Relaxed surfaces of BaGaSiH (P3m1)

Miller indices refer to the conventional cell with roughly a = 4.3 Å, c = 5.2 Å. A slab's termination, or an adsorbate's site, needn't be the most stable one. Unless it was free, the lattice is the bulk crystal's, which may come from another functional.

A (0001) slab (3 Ba, 3 Ga, 3 H and 3 Si atoms), relaxed in r2SCAN with the first 4 atoms held:
12
Lattice="4.2716 0 0 -2.1358 3.6993 0 0 0 29.8356" pbc="T T F"
Ga 0 2.466 13.155
Si 2.136 1.233 13.603
Ba 0 0 16.003
H 0 2.466 16.681
Ga 0 2.466 7.991
Si 2.136 1.233 8.235
Ba 0 0 10.738
H 0 2.466 11.434
Ga 0 2.466 18.399
Si 2.136 1.233 18.876
Ba 0 0 21.196
H 0 2.466 22.143

A (01-11) slab (10 Ba, 10 Ga, 10 H and 10 Si atoms), relaxed in r2SCAN with the first 16 atoms held:
40
Lattice="4.2716 0 0 0 12.8528 0 0 0 30.9246" pbc="T T F"
Ga 0 0.494 12.954
Ga 2.136 6.92 12.954
Ba 0 4.242 13.332
Ba 2.136 10.669 13.332
Si 2.136 1.57 13.705
Si 0 7.997 13.705
H 2.136 5.507 13.95
H 0 11.933 13.95
Ga 2.136 2.623 15.979
Ga 0 9.05 15.979
Ba 2.136 6.372 16.357
Ba 0 12.798 16.357
Si 0 3.7 16.73
Si 2.136 10.126 16.73
H 2.136 1.21 16.975
H 0 7.636 16.975
H 2.136 12.397 8.319
H 2.136 9.956 9.301
Ga 2.136 11.58 9.695
Ga 0 4.821 9.978
Ba 2.136 1.997 10.191
Ba 0 8.476 10.275
Si 2.136 5.884 10.621
H 0 3.287 10.853
Si 0 12.016 10.888
Ga 0 4.823 19.017
Ga 2.136 11.219 19.007
Ba 2.136 2.186 19.328
Ba 0 8.538 19.374
Si 2.136 5.894 19.757
Si 0 12.242 19.797
H 0 3.425 20.035
H 2.136 9.839 20.047
Ga 0 0.806 21.804
Ga 2.136 7.09 22.065
Ba 2.136 10.83 22.449
Ba 0 4.406 22.477
Si 0 8.254 22.635
Si 2.136 1.614 22.707
H 2.136 5.736 23.068

A (11-20) slab (7 Ba, 7 Ga, 7 H and 7 Si atoms), relaxed in r2SCAN:
28
Lattice="5.2549 0 0 0 7.3986 0 0 0 28.6147" pbc="T T F"
H 2.678 5.698 6.769
Ba 5.031 0.146 7.661
Si 2.535 2.371 7.795
Ga 2.512 4.719 8.052
H 0.472 1.115 9.932
Ga 2.256 1.234 9.986
Ba 5.114 3.599 10.035
Si 2.586 6.118 10.008
H 0.503 4.877 12.148
Ba 5.067 7.345 12.142
Si 2.644 2.39 12.166
Ga 2.244 4.87 12.174
H 0.489 1.155 14.307
Ga 2.224 1.17 14.307
Ba 5.069 3.639 14.307
Si 2.678 6.104 14.307
Si 2.644 2.39 16.449
Ga 2.244 4.87 16.441
H 0.503 4.877 16.467
Ba 5.067 7.345 16.472
Ga 2.256 1.234 18.628
Ba 5.114 3.599 18.58
Si 2.586 6.118 18.607
H 0.472 1.115 18.682
Ga 2.512 4.719 20.563
Si 2.535 2.371 20.819
Ba 5.031 0.146 20.954
H 2.678 5.698 21.846

A (21-33) slab (10 Ba, 10 Ga, 10 H and 10 Si atoms), relaxed in r2SCAN with the first 16 atoms held:
40
Lattice="6.772 0 0 -1.3472 11.2209 0 0 0 26.2786" pbc="T T F"
Ga 5.93 5.59 11.178
H 3.241 9.333 11.192
Ba 2.715 4.391 11.498
Si 6.278 3.193 11.822
H 3.241 2.015 12.285
Ga 4.583 9.494 12.271
Ba 1.368 8.295 12.591
Si 4.93 7.096 12.915
Ga 4.583 2.176 13.364
H 1.894 5.919 13.378
Ba 1.368 0.977 13.683
Si 3.583 11 14.008
Ga 3.235 6.08 14.457
H 0.546 9.822 14.471
Ba 0.02 4.881 14.776
Si 3.583 3.682 15.1
Ba 5.636 3.97 8.147
Ga 2.414 5.198 8.143
Si 2.35 2.84 8.541
H 1.931 9.621 8.567
H 6.094 1.589 8.917
Ba 4.123 7.858 9.246
Ga 0.671 8.963 9.381
Si 0.794 6.587 9.528
Ga 0.623 1.751 9.977
H 4.621 5.478 10.057
Ba 4.105 0.581 10.258
Si -0.557 10.536 10.685
H 0.482 2.511 15.498
Ga 1.871 10.017 15.556
Ba 5.395 8.798 15.846
Si 2.199 7.611 16.222
Ga 1.818 2.718 16.603
Ba 5.421 1.482 16.989
Si 2.331 0.38 17.247
Ga 0.639 6.403 17.63
H -0.307 10.971 17.805
Ba 3.884 5.265 18.087
H -0.722 7.258 18.051
Si 0.429 4.144 18.179

A (01-12) slab (7 Ba, 7 Ga, 7 H and 7 Si atoms), relaxed in r2SCAN with the first 12 atoms held:
28
Lattice="4.2716 0 0 0 9.0749 0 0 0 30.0625" pbc="T T F"
Ga 2.136 8.419 12.184
Si 0 0.609 12.533
Ba 0 6.02 13.433
H 2.136 7.418 13.594
Ga 0 2.36 14.326
Si 2.136 3.625 14.675
Ba 2.136 9.036 15.575
H 0 1.359 15.736
Ga 2.136 5.376 16.468
Si 0 6.641 16.817
Ba 0 2.977 17.717
H 2.136 4.375 17.878
H 2.136 0.995 7.526
Ga 2.136 2.579 7.975
Si 0 3.424 8.576
Ba 0 8.933 9.153
Ga 0 5.418 10.027
Si 2.136 6.695 10.316
Ba 2.136 2.999 11.438
H 0 4.462 11.476
Ga 0 8.389 18.606
Si 2.136 0.59 18.975
Ba 2.136 5.992 19.825
H 0 7.462 20.142
Ga 2.136 2.549 20.688
Si 0 3.745 21.003
Ba 0 0.358 21.781
H 2.136 1.485 22.134

A (12-32) slab (9 Ba, 9 Ga, 9 H and 9 Si atoms), relaxed in r2SCAN with the first 15 atoms held:
36
Lattice="6.772 0 0 1.3833 9.9341 0 0 0 26.4868" pbc="T T F"
Ba 4.062 7.714 11.088
H 5.935 5.975 11.181
Ga 4.547 0.63 11.603
Si 7.625 8.728 11.804
Ba 1.331 1.641 12.322
H 4.588 9.836 12.415
Ga 3.199 4.491 12.837
Si 4.894 2.655 13.038
H 1.858 3.763 13.65
Ba 6.756 5.502 13.557
Ga 1.852 8.352 14.072
Si 3.547 6.516 14.272
Ba 5.409 9.363 14.791
H 7.282 7.624 14.884
Ga 5.894 2.279 15.306
H 3.602 9.045 6.906
Ga 4.777 8.878 7.994
Si 6.053 6.942 8.119
H 0.664 2.557 8.373
Ba 1.382 9.659 8.436
Ga 2.024 2.862 9.267
Si 3.453 0.943 9.387
Ba 5.355 4.002 9.578
Ga 7.222 6.767 10.32
Si 2.064 4.823 10.586
Si 0.725 0.394 15.583
H 4.524 1.535 16.134
Ba 2.696 3.361 16.082
Ga 4.619 6.114 16.609
Si 6.272 4.224 16.82
Ba 1.36 7.096 17.296
H 3.291 5.484 17.437
Ga 2.172 0.016 17.499
Si 5.017 8.216 18.027
H 2.552 1.449 18.259
Ba 5.444 1.225 18.399

A (10-11) slab (10 Ba, 10 Ga, 10 H and 10 Si atoms), relaxed in r2SCAN with the first 18 atoms held:
40
Lattice="4.2716 0 0 0 12.8528 0 0 0 30.9246" pbc="T T F"
Ba 2.136 2.151 12.551
Ba 0 8.577 12.551
Si 0 5.196 13.187
Si 2.136 11.622 13.187
H 0 1.996 13.95
H 2.136 8.422 13.95
Ga 0 3.409 14.945
Ga 2.136 9.836 14.945
Ba 0 0.022 15.576
Ba 2.136 6.448 15.576
Si 2.136 3.066 16.211
Si 0 9.492 16.211
H 0 6.292 16.975
H 2.136 12.719 16.975
Ga 2.136 1.28 17.97
Ga 0 7.706 17.97
Ba 0 4.318 18.601
Ba 2.136 10.745 18.601
H 2.136 2.827 8.22
Ga 0 8.189 9.074
Ga 2.136 1.508 9.17
Ba 2.136 10.783 9.398
Ba 0 4.487 9.532
Si 0 0.82 10.036
Si 2.136 7.23 10.022
H 0 10.56 10.827
H 2.136 4.13 10.859
Ga 2.136 5.574 11.931
Ga 0 11.948 11.901
Si 2.136 7.364 19.223
Si 0 0.92 19.27
H 2.136 4.108 19.924
H 0 10.416 19.896
Ga 0 11.865 20.912
Ga 2.136 5.55 20.957
Ba 0 8.43 21.588
Ba 2.136 2.238 21.755
Si 0 4.965 22.101
Si 2.136 11.708 22.138
H 2.136 10.329 22.836
